Relaxed crystal structures

Rb2OSeCl4 (Cmcm), relaxed in r2SCAN+rVV10:
{"group": "Cmcm", "cell": {"a": 7.283, "b": 14.987, "c": 8.165}, "sites": [["Rb", "4c", 0, 0.0331, 0.25], ["Rb", "4c", 0, 0.7313, 0.25], ["O", "4c", 0, 0.2487, 0.25], ["Se", "4c", 0, 0.3557, 0.25], ["Cl", "16h", 0.2442, 0.3774, 0.037]]}

RbAlO2 (Fd-3m), relaxed in r2SCAN+rVV10:
{"group": "Fd-3m", "origin": 2, "cell": {"a": 8.001}, "sites": [["Al", "8a", 0.125, 0.125, 0.125], ["Rb", "8b", 0.375, 0.375, 0.375], ["O", "16c", 0, 0, 0]]}

RbBrO3 (R3m), relaxed in r2SCAN+rVV10:
{"group": "R3m", "cell": {"a": 6.136, "c": 7.917}, "sites": [["Rb", "3a", 0, 0, 0], ["Br", "3a", 0, 0, 0.4709], ["O", "9b", 0.1423, 0.8577, 0.3827]]}

Rb2SeO3 (P-3m1), relaxed in r2SCAN+rVV10:
{"group": "P-3m1", "cell": {"a": 6.311, "c": 7.313}, "sites": [["Rb", "1a", 0, 0, 0], ["Rb", "1b", 0, 0, 0.5], ["Rb", "2d", "1/3", "2/3", 0.6484], ["Se", "2d", "1/3", "2/3", 0.1682], ["O", "6i", 0.1937, 0.8063, 0.2683]]}
